Relaxed structures from a DFT study of the reaction Al-O + NH3 → Al-NH2 + H-O of one molecule with one Al-O bond in amorphous HfAl2O5

They can include metastable forms, forms that only their symmetry keeps from distorting, and reference structures, such as a clean host or a free molecule. Many lattices were held, and may come from another functional. Learned potentials proposed many of the starting structures, and made any amorphous part.

A cell of the film with the gas or its products, at a minimum along the reaction's path (28 Al, 3 H, 14 Hf, 1 N and 70 O atoms), relaxed in r2SCAN+rVV10:
116
Lattice="10.7325 -0.2375 -0.228 -0.2311 10.6139 0.0199 -0.227 0.023 10.953" pbc="T T T"
O 9.505 0.06 0.02
Hf 3.741 6.527 0.109
Al 8.951 7.21 0.095
Hf 8.8 2.063 0.413
O 4.458 4.738 0.374
Al 5.517 3.375 0.52
O 10.484 8.425 0.455
O 5.58 9.762 0.467
Hf 0.243 5.264 0.744
O 1.944 6.272 0.842
Al 6.168 8.147 0.802
Al 4.63 0.222 1.13
H 2.383 4.042 1.06
O 0.155 2.604 1.163
H 3.183 2.675 1.227
O 7.158 3.363 1.169
O 2.754 10.079 1.209
O 7.86 8.168 1.306
O 4.803 1.962 1.381
O 9.339 5.966 1.433
O 4.91 7.242 1.644
N 2.553 3.309 1.747
Al 7.95 4.861 1.764
Hf 9.581 9.755 1.766
O 8.655 0.935 2.151
O 0.81 0.286 2.348
H 3.257 3.725 2.399
Al 1.266 2.047 2.539
O 6.938 5.963 2.689
O 0.664 4.964 2.797
O 4.787 -0.006 2.942
O 8.773 3.671 2.908
Hf 2.376 10.116 3.223
Al 4.65 2.053 3.349
Al 8.002 2.082 3.279
O 4.74 3.936 3.349
Al 5.251 6.517 3.34
Al 7.824 7.46 3.293
O 2.79 1.525 3.481
O 9.126 8.711 3.459
Al 10.341 3.823 3.648
O 6.195 8.185 3.699
O 6.397 1.788 3.765
Al 2.04 5.494 3.783
O 3.425 6.543 3.76
O 1.298 8.534 3.804
O 0.189 2.415 3.906
Al 5.236 9.552 4.214
O 8.702 6.644 4.702
O 3.603 9.142 4.69
Al 10.275 1.153 4.944
O 8.585 1.519 4.857
O 1.961 4.127 4.902
Hf 10.418 7.993 4.918
Al 5.364 4.112 4.993
O 1.139 6.494 5.01
O 5.691 5.899 5.071
Al 2.581 7.742 5.056
O 0.192 10.5 5.148
O 4.611 2.29 5.257
O 9.984 4.222 5.308
O 7.025 3.732 5.669
O 5.914 10.224 5.729
Hf 6.713 1.623 5.884
Hf 8.378 5.237 6.145
Al 0.668 5.289 6.231
Hf 2.885 2.992 6.257
O 3.404 6.977 6.514
O 1.461 8.644 6.484
O 4.362 4.367 6.563
O 9.585 8.836 6.581
Al 4.999 6.218 6.713
O 10.347 6.275 6.778
O -0.101 1.771 6.87
O 2.432 1.233 7.1
O 6.106 7.611 7.247
Al 5.669 9.275 7.196
Hf 0.566 10.447 7.208
O 8.111 1.082 7.435
O 1.499 4.313 7.373
O 5.665 2.134 7.579
Al 9.401 2.27 7.678
O 8.874 3.927 7.843
O 8.121 6.235 7.945
O 4.131 9.165 7.976
Hf 2.562 7.96 8.145
Hf 9.757 7.63 8.237
Al 5.059 3.745 8.264
O 5.649 5.422 8.254
O 3.313 3.088 8.593
O 1.96 10.065 8.678
O 6.218 10.127 8.672
O 10.221 9.794 8.752
Al 2.904 1.169 8.873
Al 2.217 4.488 8.936
Al 6.621 6.842 8.922
O 2.938 6.071 9.088
Al 5.901 1.385 9.168
O 0.85 7.925 9.246
Hf 8.278 10.436 9.168
O 9.803 1.793 9.314
Al 8.577 4.988 9.329
O 8.151 8.31 9.465
Al 4.671 9.404 9.714
O 4.368 0.616 9.757
O 5.629 3.07 9.8
O 9.865 6.175 9.906
O 7.317 1.232 10.141
O 5.457 7.703 10.053
O 1.705 1.214 10.237
O 1.071 4.075 10.184
O 3.068 8.526 10.248
O 7.397 5.976 10.371
Al 0.505 2.428 10.455
Hf 1.17 9.562 10.533
O 9.073 3.925 10.676

A cell of the film with the gas or its products, at a minimum along the reaction's path (28 Al, 3 H, 14 Hf, 1 N and 70 O atoms), relaxed in r2SCAN+rVV10:
116
Lattice="10.7325 -0.2375 -0.228 -0.2311 10.6139 0.0199 -0.227 0.023 10.953" pbc="T T T"
O 9.52 0.058 -0.004
Hf 3.873 6.564 0.045
Al 8.907 7.245 0.066
Hf 8.824 2.062 0.403
O 4.503 4.742 0.367
O 10.506 8.433 0.417
Al 5.535 3.366 0.46
O 5.541 9.703 0.543
Hf 0.295 5.393 0.718
O 2.017 6.311 0.789
Al 4.582 0.277 1.013
O 7.158 3.347 1.111
H 2.37 4.121 1.098
O 0.169 2.527 1.151
H 3.173 2.753 1.231
O 2.733 10.1 1.187
O 7.908 8.207 1.272
O 4.778 2.009 1.365
O 9.36 6.041 1.425
Al 6.145 8.334 1.454
Al 7.98 4.878 1.596
O 4.869 7.146 1.746
Hf 9.584 9.743 1.741
N 2.535 3.366 1.765
O 8.641 0.916 2.127
O 0.811 0.257 2.376
H 3.226 3.771 2.421
Al 1.255 2.031 2.53
O 6.967 5.96 2.624
O 8.751 3.67 2.836
O 0.619 4.981 2.777
O 4.769 0.061 2.901
Al 8.007 2.081 3.247
Al 5.14 5.973 3.192
Al 7.914 7.415 3.245
Hf 2.392 10.107 3.199
Al 4.654 2.008 3.3
O 4.862 4.11 3.313
O 6.424 8.546 3.305
O 2.789 1.536 3.442
O 9.248 8.638 3.414
Al 10.292 3.823 3.614
O 6.398 1.823 3.749
Al 1.967 5.457 3.799
O 3.399 6.403 3.768
O 1.367 8.498 3.807
O 0.16 2.417 3.88
Al 5.294 9.6 4.133
O 3.698 9.062 4.585
O 8.68 6.653 4.716
O 8.583 1.5 4.829
Al 10.282 1.145 4.925
O 1.924 4.076 4.887
Al 5.386 4.083 5.033
O 5.733 5.893 5.041
O 1.133 6.473 5.035
Al 2.647 7.693 5
Hf -0.264 8.215 5.143
O 0.222 10.503 5.134
O 4.584 2.357 5.165
O 9.944 4.223 5.283
O 7.025 3.702 5.714
O 5.919 10.209 5.702
Hf 6.732 1.605 5.875
Al 0.62 5.272 6.241
Hf 8.351 5.256 6.158
Hf 2.862 2.996 6.26
O 4.351 4.365 6.548
O 3.437 6.987 6.492
O 1.493 8.651 6.467
O 9.607 8.837 6.555
Al 5.024 6.225 6.687
O 10.314 6.266 6.773
O -0.099 1.771 6.853
O 2.458 1.225 7.086
O 6.115 7.611 7.229
Al 5.658 9.271 7.19
Hf 0.58 10.441 7.193
O 8.102 1.102 7.426
O 1.481 4.306 7.371
O 5.597 2.063 7.543
Al 9.411 2.276 7.671
O 8.89 3.934 7.85
O 8.109 6.234 7.965
O 4.134 9.196 7.992
Hf 2.582 7.965 8.127
Al 5.051 3.723 8.229
O 5.678 5.388 8.21
Hf 9.744 7.64 8.221
O 3.305 3.089 8.587
O 10.214 9.804 8.728
O 1.964 10.073 8.667
O 6.221 10.116 8.677
Al 2.926 1.152 8.873
Al 2.212 4.497 8.935
Al 6.589 6.82 8.95
Al 5.905 1.344 9.149
O 2.946 6.067 9.054
O 0.849 7.928 9.196
Hf 8.279 10.429 9.168
O 9.807 1.821 9.313
Al 8.593 4.984 9.338
O 8.139 8.308 9.452
O 5.633 3.042 9.748
O 4.38 0.591 9.845
Al 4.717 9.311 9.764
O 9.855 6.205 9.884
O 5.354 7.614 9.995
O 7.321 1.229 10.135
O 1.722 1.233 10.219
O 1.068 4.101 10.197
O 3.045 8.535 10.248
Al 0.52 2.442 10.449
O 7.397 5.931 10.396
Hf 1.17 9.554 10.514
O 9.094 3.966 10.74

A cell of the film with the gas or its products, at a minimum along the reaction's path (28 Al, 3 H, 14 Hf, 1 N and 70 O atoms), relaxed in r2SCAN+rVV10:
116
Lattice="10.7325 -0.2375 -0.228 -0.2311 10.6139 0.0199 -0.227 0.023 10.953" pbc="T T T"
O 9.455 0.036 0.006
Al 8.911 7.225 0.067
Hf 3.728 6.534 0.163
Hf 8.812 2.049 0.395
O 10.469 8.429 0.433
O 5.553 9.819 0.443
Al 5.476 3.321 0.504
O 4.559 4.79 0.685
Hf 0.209 5.303 0.772
Al 6.143 8.213 0.797
O 1.921 6.319 0.859
Al 4.552 0.233 1.102
O 7.126 3.32 1.117
O 0.179 2.59 1.169
H 2.284 4.067 1.25
O 2.708 10.047 1.203
O 7.832 8.19 1.288
O 4.706 1.971 1.404
O 9.243 6 1.415
Al 7.877 4.854 1.7
O 4.854 7.392 1.673
Hf 9.594 9.759 1.769
O 8.648 0.924 2.133
H 3.338 3.327 2.07
N 2.4 3.681 2.188
O 0.799 0.313 2.353
H 4.828 4.385 2.522
Al 1.291 2.104 2.575
O 6.85 5.967 2.635
O 0.437 5.08 2.823
O 4.748 -0.014 2.937
O 8.645 3.673 2.919
Al 7.862 7.42 3.219
Hf 2.325 10.077 3.217
Al 7.979 2.041 3.271
O 4.904 3.836 3.331
Al 4.633 1.904 3.356
Al 5.253 6.666 3.356
O 9.17 8.652 3.418
O 2.782 1.49 3.502
Al 2.119 5.144 3.489
Al 10.215 3.844 3.635
O 3.436 6.345 3.679
O 6.259 8.215 3.705
O 6.387 1.689 3.775
O 1.282 8.486 3.752
O 0.136 2.453 3.884
Al 5.233 9.544 4.198
O 8.692 6.576 4.642
O 3.626 8.967 4.575
O 8.588 1.494 4.847
Al 10.293 1.165 4.929
O 1.921 4.098 4.939
O 1.139 6.443 4.935
Al 2.59 7.55 4.912
Al 5.387 4.116 5.042
O 5.662 5.904 5.05
Hf -0.282 8.132 5.115
O 0.23 10.517 5.11
O 4.597 2.359 5.206
O 9.967 4.167 5.327
O 7.032 3.717 5.664
O 5.846 10.234 5.73
Hf 6.742 1.608 5.889
Al 0.713 5.241 6.135
Hf 8.411 5.224 6.143
Hf 2.861 2.984 6.279
O 3.382 6.93 6.483
O 1.441 8.612 6.468
O 9.587 8.799 6.528
O 4.356 4.367 6.564
Al 4.992 6.22 6.709
O 10.348 6.246 6.72
O -0.088 1.762 6.863
O 2.45 1.191 7.064
O 6.099 7.608 7.237
Al 5.649 9.268 7.191
Hf 0.559 10.402 7.161
O 8.131 1.071 7.415
O 1.476 4.326 7.381
O 5.665 2.143 7.562
Al 9.425 2.262 7.686
O 8.861 3.907 7.863
O 8.121 6.225 7.931
O 4.114 9.131 7.968
Hf 2.546 7.926 8.107
Al 5.031 3.749 8.239
O 5.642 5.421 8.247
Hf 9.749 7.608 8.193
O 3.273 3.075 8.562
O 10.196 9.764 8.716
O 1.942 10.03 8.651
O 6.197 10.133 8.659
Al 2.873 1.14 8.844
Al 2.188 4.486 8.938
Al 6.615 6.842 8.917
O 2.98 6.03 9.144
Al 5.87 1.381 9.15
O 0.842 7.882 9.216
Hf 8.268 10.425 9.151
O 9.829 1.794 9.326
Al 8.57 4.977 9.332
O 8.127 8.295 9.435
O 4.338 0.607 9.728
Al 4.641 9.396 9.701
O 5.517 3.064 9.789
O 9.839 6.182 9.905
O 7.325 1.298 10.068
O 5.456 7.715 10.063
O 1.691 1.18 10.213
O 1.091 4.084 10.23
O 3.055 8.501 10.241
O 7.369 5.952 10.35
Al 0.537 2.428 10.474
Hf 1.152 9.53 10.505
O 9.07 3.935 10.705

A cell of the film after the reaction (28 Al, 3 H, 14 Hf, 1 N and 70 O atoms), relaxed in r2SCAN+rVV10:
116
Lattice="10.7325 -0.2375 -0.228 -0.2311 10.6139 0.0199 -0.227 0.023 10.953" pbc="T T T"
O 9.142 3.98 -0.136
O 9.56 0.122 0.043
Hf 3.654 6.547 0.122
Al 9.002 7.31 0.065
O 4.293 4.711 0.349
Al 5.315 3.316 0.45
O 10.487 8.469 0.417
Hf 8.789 2.079 0.52
O 5.525 9.776 0.463
Hf 0.22 5.292 0.817
Al 6.138 8.172 0.809
O 1.858 6.384 0.875
Al 4.539 0.21 1.11
O 6.922 3.449 1.117
O 0.205 2.691 1.204
Al 7.824 4.995 1.214
O 2.693 10.032 1.214
H 2.478 4.105 1.327
O 7.844 8.216 1.258
O 4.667 1.947 1.411
O 9.29 6.081 1.398
O 4.855 7.268 1.625
Hf 9.626 9.77 1.796
O 8.57 0.793 2.151
N 2.454 3.768 2.293
O 0.808 0.365 2.363
H 3.447 3.591 2.396
O 6.906 5.935 2.513
Al 1.35 2.159 2.605
O 8.694 3.433 2.684
H 5.952 3.951 2.716
O 4.758 -0.042 2.938
O 0.391 5.104 2.861
Al 7.886 7.365 3.154
Hf 2.315 10.082 3.237
Al 8 1.927 3.317
O 5.145 3.874 3.273
Al 5.277 6.533 3.302
Al 4.655 1.871 3.351
O 9.184 8.616 3.407
O 2.808 1.489 3.507
Al 10.131 3.806 3.567
Al 2.058 5.214 3.559
O 6.242 8.145 3.648
O 3.454 6.34 3.723
O 1.276 8.473 3.746
O 6.398 1.637 3.817
O 0.174 2.464 3.908
Al 5.243 9.486 4.186
O 8.677 6.558 4.625
O 3.614 8.992 4.594
Al 10.34 1.179 4.947
O 8.619 1.432 4.886
O 1.161 6.43 4.948
Al 2.613 7.56 4.934
Hf 10.448 7.865 4.878
O 1.909 4.105 4.974
Al 5.42 4.074 5.062
O 5.739 5.858 5.062
O 0.276 10.534 5.104
O 4.565 2.395 5.173
O 9.906 4.167 5.266
O 7.06 3.66 5.688
O 5.878 10.189 5.724
Hf 6.761 1.564 5.925
Al 0.675 5.2 6.119
Hf 8.377 5.235 6.135
Hf 2.858 3.001 6.299
O 3.425 6.948 6.481
O 1.447 8.598 6.453
O 9.604 8.795 6.51
O 4.376 4.367 6.573
Al 5.015 6.209 6.707
O 10.309 6.232 6.694
O -0.079 1.762 6.889
O 2.461 1.2 7.061
Al 5.675 9.259 7.208
Hf 0.572 10.401 7.154
O 6.119 7.597 7.251
O 1.436 4.315 7.398
O 8.138 1.09 7.473
O 5.642 2.1 7.558
Al 9.443 2.277 7.711
O 8.882 3.924 7.866
O 8.104 6.217 7.975
O 4.134 9.143 7.971
Hf 2.552 7.943 8.091
Al 5.03 3.734 8.247
Hf 9.743 7.616 8.178
O 5.645 5.41 8.266
O 3.267 3.092 8.57
O 1.948 10.051 8.642
O 10.186 9.803 8.702
O 6.225 10.138 8.681
Al 2.886 1.154 8.844
Al 6.602 6.832 8.936
Al 2.171 4.502 8.953
O 2.909 6.081 9.083
Hf 8.523 -0.154 9.199
Al 5.901 1.365 9.171
O 0.824 7.919 9.191
Al 8.59 4.982 9.325
O 9.807 1.869 9.372
O 8.155 8.302 9.461
O 4.345 0.605 9.741
Al 4.645 9.394 9.71
O 5.543 3.034 9.768
O 9.839 6.175 9.899
O 5.458 7.711 10.054
O 1.692 1.198 10.214
O 7.321 1.281 10.178
O 1.048 4.108 10.23
O 3.044 8.522 10.222
O 7.349 5.93 10.431
Al 0.535 2.441 10.503
Hf 1.159 9.56 10.497

A cell of the film with the gas or its products, at a minimum along the reaction's path (28 Al, 3 H, 14 Hf, 1 N and 70 O atoms), relaxed in r2SCAN+rVV10:
116
Lattice="10.7325 -0.2375 -0.228 -0.2311 10.6139 0.0199 -0.227 0.023 10.953" pbc="T T T"
O 9.405 3.963 -0.173
O 9.507 0.07 -0.002
Hf 3.839 6.65 0.004
Al 8.973 7.253 0.052
Hf 8.877 2.074 0.389
O 4.71 4.886 0.38
O 10.493 8.445 0.41
O 5.6 9.848 0.435
Al 5.632 3.404 0.469
O 2.046 6.425 0.728
Hf 0.346 5.444 0.791
Al 6.205 8.242 0.763
H 2.105 3.819 0.878
Al 4.644 0.3 1.109
O 0.309 2.512 1.158
O 7.242 3.364 1.177
H 3.578 4.346 1.199
O 7.889 8.237 1.229
O 2.795 10.089 1.189
O 4.813 2.052 1.356
O 9.402 6.078 1.445
H 3.21 2.862 1.568
N 2.778 3.788 1.634
O 4.943 7.367 1.609
Al 8.055 4.899 1.703
Hf 9.502 9.706 1.729
O 8.67 0.99 2.135
O 0.762 0.13 2.388
Al 1.092 1.837 2.588
O 6.971 5.971 2.639
O 0.813 4.951 2.739
O 8.89 3.763 2.893
O 4.831 0.11 2.969
Al 8.034 2.208 3.231
Hf 2.394 10.068 3.175
O 2.731 1.564 3.256
Al 4.606 2.067 3.331
Al 2.671 4.746 3.333
Al 5.287 6.596 3.269
Al 7.867 7.417 3.351
O 9.145 8.675 3.443
O 4.424 3.948 3.48
Al 10.492 3.909 3.648
O 3.447 6.352 3.562
O 6.388 2.123 3.72
O 6.259 8.208 3.667
O 1.316 8.518 3.734
O 0.129 2.412 3.912
Al 5.251 9.541 4.165
O 3.644 8.943 4.474
Al 2.598 7.466 4.735
O 8.52 1.51 4.807
O 8.715 6.638 4.751
O 1.947 4.07 4.852
Al 10.212 1.162 4.956
Al 5.392 4.133 4.973
O 5.673 5.921 4.987
O 1.064 6.561 5.021
Hf -0.249 8.236 5.144
O 0.179 10.535 5.144
O 4.573 2.205 5.238
O 10.025 4.209 5.319
O 7.024 3.779 5.718
O 5.892 10.253 5.67
Hf 6.686 1.662 5.842
Hf 8.454 5.23 6.181
Al 0.721 5.324 6.172
Hf 2.896 3.022 6.264
O 3.395 6.986 6.389
O 4.398 4.376 6.52
O 1.395 8.722 6.519
O 9.559 8.849 6.579
Al 5.006 6.258 6.65
O 10.37 6.227 6.843
O -0.135 1.803 6.863
O 2.417 1.283 7.097
Al 5.707 9.299 7.149
O 6.133 7.633 7.192
Hf 0.558 10.482 7.206
O 1.539 4.346 7.332
O 8.097 1.124 7.428
O 5.658 2.165 7.543
Al 9.396 2.293 7.693
O 8.885 3.937 7.907
O 4.16 9.198 7.91
O 8.143 6.245 7.96
Hf 2.574 8.01 8.026
Al 5.083 3.79 8.228
O 5.64 5.477 8.221
Hf 9.792 7.638 8.207
O 3.341 3.145 8.593
O 1.991 10.101 8.649
O 6.239 10.157 8.635
Al 2.932 1.204 8.849
O 10.249 9.822 8.759
Al 2.229 4.548 8.901
Al 6.655 6.861 8.891
O 2.988 6.114 9.027
Hf 8.529 -0.169 9.125
Al 5.953 1.425 9.121
O 0.903 7.944 9.22
O 9.838 1.835 9.328
Al 8.638 5.006 9.373
O 8.159 8.33 9.427
O 4.41 0.673 9.71
Al 4.696 9.468 9.656
O 5.701 3.12 9.751
O 9.889 6.23 9.898
O 5.503 7.764 10.019
O 7.357 1.279 10.118
O 1.754 1.245 10.21
O 1.101 4.135 10.18
O 3.126 8.586 10.187
Al 0.569 2.465 10.422
O 7.426 5.981 10.382
Hf 1.196 9.562 10.487

A cell of the film with the gas or its products, at a minimum along the reaction's path (28 Al, 3 H, 14 Hf, 1 N and 70 O atoms), relaxed in r2SCAN+rVV10:
116
Lattice="10.7325 -0.2375 -0.228 -0.2311 10.6139 0.0199 -0.227 0.023 10.953" pbc="T T T"
O 9.315 4.017 -0.163
O 9.395 0.073 0.003
Hf 3.82 6.596 0.063
Al 9.046 7.315 0.055
Hf 8.805 2.105 0.402
O 10.521 8.522 0.399
O 5.655 9.842 0.416
Al 5.554 3.427 0.532
O 4.508 4.814 0.526
H 2.282 3.671 0.691
O 1.994 6.475 0.742
Al 6.248 8.219 0.729
Hf 0.365 5.413 0.759
H 3.084 2.291 0.856
O 0.12 2.493 1.097
Al 4.768 0.258 1.225
O 7.194 3.403 1.191
O 7.923 8.241 1.249
O 2.891 10.132 1.241
O 4.903 2.007 1.423
N 2.563 2.988 1.393
O 9.504 6.123 1.439
Al 8.09 4.959 1.522
O 4.972 7.376 1.595
Hf 9.555 9.805 1.741
H 3.301 3.468 1.913
O 8.538 1.039 2.139
O 0.835 0.244 2.282
Al 1.24 1.993 2.457
O 7.008 5.993 2.555
O 1.035 4.797 2.674
O 8.972 3.823 2.759
O 4.987 0.166 3.046
Al 7.97 2.371 3.171
Hf 2.386 10.117 3.21
Al 5.336 6.633 3.26
Al 7.903 7.443 3.255
Al 4.562 2.065 3.376
O 9.18 8.703 3.403
O 2.759 1.522 3.466
O 4.144 3.97 3.499
Al 10.542 3.892 3.59
Al 2.613 5.012 3.623
O 3.497 6.527 3.647
O 6.28 8.21 3.685
O 1.313 8.561 3.741
O 0.184 2.41 3.829
O 6.332 2.59 3.754
Al 5.294 9.55 4.224
O 3.651 9.065 4.553
O 8.49 1.597 4.722
O 8.716 6.662 4.693
Al 10.2 1.189 4.862
Al 5.447 4.045 4.874
O 5.712 5.848 4.923
O 1.125 6.531 4.948
Al 2.598 7.618 4.858
O 1.852 4.126 4.967
Hf -0.26 8.216 5.112
O 0.146 10.535 5.095
O 10.008 4.24 5.243
O 4.618 2.202 5.269
O 5.954 10.279 5.703
O 7.049 3.811 5.845
Hf 6.726 1.709 5.892
Al 0.727 5.307 6.137
Hf 8.465 5.263 6.15
Hf 2.901 3.024 6.271
O 3.434 6.983 6.416
O 1.462 8.702 6.448
O 4.414 4.373 6.488
O 9.592 8.847 6.544
Al 5.042 6.217 6.607
O -0.135 1.806 6.784
O 10.384 6.28 6.763
O 2.415 1.275 7.068
O 6.157 7.62 7.15
Hf 0.552 10.48 7.144
Al 5.73 9.293 7.158
O 8.119 1.15 7.368
O 1.493 4.354 7.363
O 5.683 2.198 7.578
Al 9.426 2.319 7.639
O 8.973 3.978 7.883
O 4.18 9.178 7.918
O 8.156 6.253 7.968
Hf 2.593 8 8.046
Al 5.073 3.81 8.226
O 5.648 5.484 8.223
Hf 9.8 7.661 8.193
O 3.315 3.14 8.55
O 1.984 10.09 8.616
O 6.255 10.154 8.637
O 10.239 9.839 8.713
Al 2.911 1.185 8.819
Al 2.211 4.545 8.907
Al 6.663 6.87 8.886
Hf 8.524 -0.131 9.102
O 2.983 6.103 9.067
Al 5.893 1.468 9.157
O 0.902 7.968 9.201
O 9.815 1.823 9.272
Al 8.658 5.034 9.347
O 8.18 8.339 9.426
O 4.387 0.662 9.675
Al 4.697 9.468 9.663
O 5.583 3.153 9.802
O 9.92 6.24 9.882
O 7.356 1.367 10.028
O 5.503 7.751 10.005
O 1.717 1.235 10.18
O 1.07 4.123 10.18
O 3.123 8.588 10.202
Al 0.504 2.444 10.409
O 7.454 6.005 10.43
Hf 1.237 9.583 10.488

A cell of the film with the gas or its products, at a minimum along the reaction's path (28 Al, 3 H, 14 Hf, 1 N and 70 O atoms), relaxed in r2SCAN+rVV10:
116
Lattice="10.7325 -0.2375 -0.228 -0.2311 10.6139 0.0199 -0.227 0.023 10.953" pbc="T T T"
O 9.497 0.073 -0.04
Al 8.943 7.3 0.023
Hf 3.812 6.594 0.067
Hf 8.861 2.089 0.362
O 10.503 8.459 0.382
O 5.595 9.865 0.418
Al 5.514 3.398 0.517
O 4.51 4.811 0.475
Hf 0.279 5.476 0.61
O 1.996 6.402 0.767
Al 6.199 8.261 0.754
Al 4.618 0.278 1.116
O 0.208 2.532 1.115
O 7.174 3.364 1.111
H 2.397 4.089 1.088
O 7.886 8.252 1.244
O 2.779 10.086 1.196
O 4.748 2.027 1.409
O 9.354 6.088 1.374
Al 8.005 4.888 1.607
O 4.965 7.365 1.615
H 3.325 3.023 1.739
Hf 9.61 9.789 1.717
N 2.487 3.58 1.971
O 8.679 0.967 2.092
O 0.84 0.28 2.336
Al 1.297 2.035 2.503
H 1.265 4.393 2.546
O 6.997 5.98 2.59
O 0.491 4.992 2.66
O 4.835 0.032 2.948
O 8.741 3.725 2.879
Al 8.037 2.111 3.228
Al 7.96 7.444 3.194
Hf 2.395 10.087 3.207
Al 5.417 6.617 3.286
O 2.823 1.52 3.444
Al 4.681 1.958 3.382
O 4.753 3.895 3.445
Al 3.157 4.644 3.432
O 9.235 8.697 3.379
Al 10.291 3.882 3.633
O 3.609 6.326 3.612
O 6.439 1.851 3.743
O 6.34 8.207 3.663
O 1.35 8.49 3.699
O 0.219 2.493 3.85
Al 5.287 9.511 4.161
O 3.678 8.918 4.49
O 8.783 6.622 4.625
Al 2.651 7.443 4.735
O 8.635 1.501 4.787
O 2.168 4.083 4.779
Al 10.342 1.194 4.886
Al 5.511 4.095 5.049
O 5.82 5.893 5.049
O 1.119 6.532 4.977
Hf -0.206 8.21 5.094
O 0.292 10.553 5.084
O 4.675 2.25 5.273
O 10.04 4.214 5.309
O 7.14 3.706 5.665
O 5.907 10.231 5.675
Hf 6.787 1.606 5.862
Hf 8.439 5.281 6.116
Al 0.722 5.349 6.154
Hf 2.944 3.002 6.252
O 3.422 6.962 6.397
O 4.45 4.376 6.529
O 1.416 8.693 6.502
O 9.585 8.862 6.497
Al 5.034 6.246 6.667
O -0.053 1.828 6.813
O 10.352 6.261 6.773
O 2.475 1.241 7.058
O 6.119 7.643 7.208
Al 5.685 9.302 7.155
Hf 0.588 10.474 7.158
O 1.569 4.366 7.284
O 8.188 1.094 7.374
O 5.762 2.2 7.561
Al 9.455 2.312 7.64
O 8.895 3.955 7.842
O 8.126 6.27 7.904
O 4.143 9.193 7.917
Hf 2.575 7.986 8.036
Al 5.095 3.785 8.243
O 5.661 5.469 8.242
Hf 9.779 7.682 8.151
O 3.332 3.126 8.541
O 1.978 10.094 8.638
O 6.232 10.175 8.621
O 10.236 9.819 8.697
Al 2.918 1.192 8.831
Al 2.242 4.538 8.874
Al 6.642 6.891 8.883
O 2.991 6.104 9.05
Hf 8.532 -0.144 9.088
Al 5.917 1.433 9.143
O 0.88 7.937 9.193
O 9.863 1.854 9.282
Al 8.578 5.019 9.295
O 8.152 8.343 9.4
O 4.385 0.658 9.698
Al 4.672 9.457 9.659
O 5.579 3.1 9.797
O 9.846 6.25 9.823
O 7.376 1.327 10.042
O 5.49 7.773 10.019
O 1.748 1.248 10.2
O 1.103 4.148 10.153
O 3.099 8.568 10.193
O 7.404 6.006 10.345
Al 0.571 2.477 10.424
Hf 1.206 9.567 10.478
O 9.1 4.01 10.71

A cell of the film after the reaction (28 Al, 3 H, 14 Hf, 1 N and 70 O atoms), relaxed in r2SCAN+rVV10:
116
Lattice="10.7325 -0.2375 -0.228 -0.2311 10.6139 0.0199 -0.227 0.023 10.953" pbc="T T T"
O 9.497 0.066 -0.022
Al 8.996 7.278 0.042
Hf 3.794 6.57 0.06
Hf 8.834 2.068 0.387
O 10.516 8.459 0.398
O 5.611 9.829 0.414
Al 5.501 3.377 0.519
O 4.493 4.787 0.454
Hf 0.303 5.374 0.694
O 1.963 6.397 0.747
Al 6.212 8.218 0.746
Al 4.654 0.252 1.127
O 0.176 2.597 1.135
H 2.287 4.022 1.084
O 7.147 3.328 1.155
O 7.899 8.216 1.245
O 2.809 10.065 1.195
O 4.757 1.999 1.403
O 9.403 6.07 1.4
Al 8.021 4.879 1.525
H 3.318 3.01 1.648
O 4.959 7.329 1.595
Hf 9.613 9.78 1.731
N 2.462 3.495 1.938
O 8.66 0.946 2.116
O 0.855 0.286 2.304
Al 1.312 2.038 2.497
O 6.996 5.935 2.57
O 8.856 3.703 2.771
O 0.681 5.155 2.843
O 4.861 0.032 2.956
Al 8.028 2.155 3.205
Al 7.933 7.41 3.193
Hf 2.41 10.084 3.191
Al 5.368 6.565 3.259
Al 4.654 1.979 3.377
Al 2.952 4.631 3.377
H 0.794 5.977 3.428
O 9.2 8.685 3.385
O 2.818 1.494 3.481
O 4.602 3.894 3.466
Al 10.378 3.846 3.599
O 3.515 6.311 3.567
O 6.313 8.169 3.64
O 6.423 1.947 3.737
O 1.329 8.515 3.704
O 0.241 2.447 3.857
Al 5.294 9.489 4.158
O 3.676 8.913 4.485
O 8.755 6.625 4.65
Al 2.642 7.456 4.728
O 8.615 1.552 4.779
Al 10.309 1.189 4.896
O 2.077 4.12 4.856
O 1.069 6.542 4.908
Al 5.459 4.094 5.022
O 5.729 5.89 5.005
Hf -0.253 8.247 5.114
O 0.207 10.521 5.106
O 4.667 2.234 5.287
O 10.049 4.208 5.266
O 7.107 3.745 5.668
O 5.923 10.224 5.664
Hf 6.772 1.623 5.853
Al 0.77 5.304 6.107
Hf 8.476 5.252 6.123
Hf 2.934 2.989 6.266
O 3.384 6.936 6.384
O 4.432 4.364 6.539
O 1.402 8.686 6.501
O 9.559 8.839 6.541
Al 5.016 6.23 6.656
O -0.065 1.813 6.821
O 10.397 6.238 6.761
O 2.457 1.231 7.072
Al 5.703 9.281 7.144
O 6.129 7.614 7.19
Hf 0.575 10.466 7.177
O 1.549 4.34 7.308
O 8.181 1.078 7.378
O 5.767 2.194 7.564
Al 9.45 2.288 7.658
O 8.913 3.935 7.853
O 8.154 6.242 7.927
O 4.156 9.163 7.904
Hf 2.573 7.975 8.035
Al 5.096 3.776 8.247
O 5.666 5.457 8.237
Hf 9.804 7.637 8.169
O 3.331 3.108 8.55
O 1.984 10.078 8.642
O 6.244 10.143 8.618
O 10.248 9.805 8.718
Al 2.918 1.177 8.843
Al 2.231 4.519 8.886
Al 6.657 6.865 8.885
O 2.988 6.087 9.042
Hf 8.536 -0.17 9.098
Al 5.921 1.42 9.14
O 0.893 7.924 9.207
O 9.851 1.839 9.303
Al 8.608 5.001 9.313
O 8.18 8.311 9.415
O 4.396 0.636 9.687
Al 4.686 9.432 9.652
O 5.593 3.089 9.799
O 9.895 6.193 9.868
O 5.5 7.744 10.009
O 7.369 1.293 10.053
O 1.742 1.224 10.218
O 1.092 4.116 10.159
O 3.112 8.55 10.188
Al 0.56 2.451 10.445
O 7.426 5.983 10.378
Hf 1.219 9.55 10.49
O 9.04 4.002 10.757
